Relaxed surfaces of Sc3VN4 (Cmmm)

Miller indices refer to the conventional cell with roughly a = 6.2 Å, b = 8.8 Å, c = 3.1 Å. A slab's termination, or an adsorbate's site, needn't be the most stable one. Unless it was free, the lattice is the bulk crystal's, which may come from another functional.

A (201) slab (40 N, 30 Sc and 10 V atoms), relaxed in r2SCAN:
80
Lattice="8.8509 0 0 0 8.7818 0 0 0 23.7798" pbc="T T F"
Sc 2.183 0.002 7.508
Sc 6.668 0.002 7.508
N 0 0.077 7.518
N 2.176 2.203 7.504
N 6.675 2.203 7.504
N 0 4.274 7.547
Sc 2.243 4.393 7.508
Sc 6.608 4.393 7.508
N 4.425 4.468 7.518
N 2.25 6.594 7.504
N 6.601 6.594 7.504
N 4.425 8.665 7.547
Sc 4.425 2.168 7.556
Sc 0 6.559 7.556
V 0 2.285 7.73
V 4.425 6.676 7.73
N 4.425 2.15 9.712
N 0 2.236 9.659
Sc 2.234 2.187 9.701
Sc 6.617 2.187 9.701
V 0 4.375 9.692
N 2.193 4.384 9.662
Sc 4.425 4.37 9.712
N 6.657 4.384 9.662
N 0 6.541 9.712
Sc 2.192 6.578 9.701
N 4.425 6.627 9.659
Sc 6.659 6.578 9.701
Sc 0 8.761 9.712
N 2.232 8.775 9.662
V 4.425 8.766 9.692
N 6.619 8.775 9.662
N 4.425 0.054 11.852
Sc 0 2.19 11.89
N 2.227 2.19 11.89
V 4.425 2.19 11.89
N 6.624 2.19 11.89
N 4.425 4.325 11.928
N 0 4.445 11.852
Sc 2.213 4.385 11.89
Sc 6.638 4.385 11.89
V 0 6.581 11.89
N 2.198 6.581 11.89
Sc 4.425 6.581 11.89
N 6.652 6.581 11.89
N 0 8.716 11.928
Sc 2.213 8.776 11.89
Sc 6.638 8.776 11.89
V 0 0.004 14.088
Sc 4.425 0.01 14.068
N 0 2.144 14.121
Sc 2.234 2.192 14.079
N 4.425 2.23 14.068
Sc 6.617 2.192 14.079
Sc 0 4.401 14.068
N 2.232 4.386 14.117
V 4.425 4.395 14.088
N 6.619 4.386 14.117
N 4.425 6.535 14.121
N 0 6.621 14.068
Sc 2.192 6.583 14.079
Sc 6.659 6.583 14.079
N 2.193 8.777 14.117
N 6.657 8.777 14.117
V 0 2.095 16.05
V 4.425 6.486 16.05
N 0 0.106 16.232
Sc 4.425 2.212 16.223
N 4.425 4.497 16.232
Sc 0 6.603 16.223
N 2.176 2.176 16.276
N 6.675 2.176 16.276
N 0 4.302 16.262
Sc 2.183 4.377 16.271
Sc 6.668 4.377 16.271
N 2.25 6.567 16.276
N 6.601 6.567 16.276
N 4.425 8.693 16.262
Sc 2.243 8.768 16.271
Sc 6.608 8.768 16.271

A (010) slab (16 N, 12 Sc and 4 V atoms, net moment 0.2 μB), relaxed in r2SCAN with the first 16 atoms held:
32
Lattice="3.1008 0 0 0 6.2177 0 0 0 30.4065" pbc="T T F"
N 0 0 11.875
Sc 1.55 1.554 11.893
N 0 3.109 11.91
Sc 1.55 4.663 11.893
Sc 0 0 14.106
N 1.55 1.624 14.106
V 0 3.109 14.106
N 1.55 4.594 14.106
N 0 0 16.336
Sc 1.55 1.554 16.318
N 0 3.109 16.301
Sc 1.55 4.663 16.318
V 0 0 18.531
N 1.55 1.485 18.531
Sc 0 3.109 18.531
N 1.55 4.733 18.531
N 0 0 7.521
Sc 1.55 1.537 7.516
N 0 3.109 7.501
Sc 1.55 4.681 7.516
V 0 0 9.691
N 1.55 1.482 9.664
Sc 0 3.109 9.682
N 1.55 4.736 9.664
Sc 1.55 1.535 20.73
Sc 1.55 4.683 20.73
N 0 0 20.78
N 0 3.109 20.77
V 0 3.109 22.778
Sc 0 0 22.941
N 1.55 1.649 22.954
N 1.55 4.569 22.954
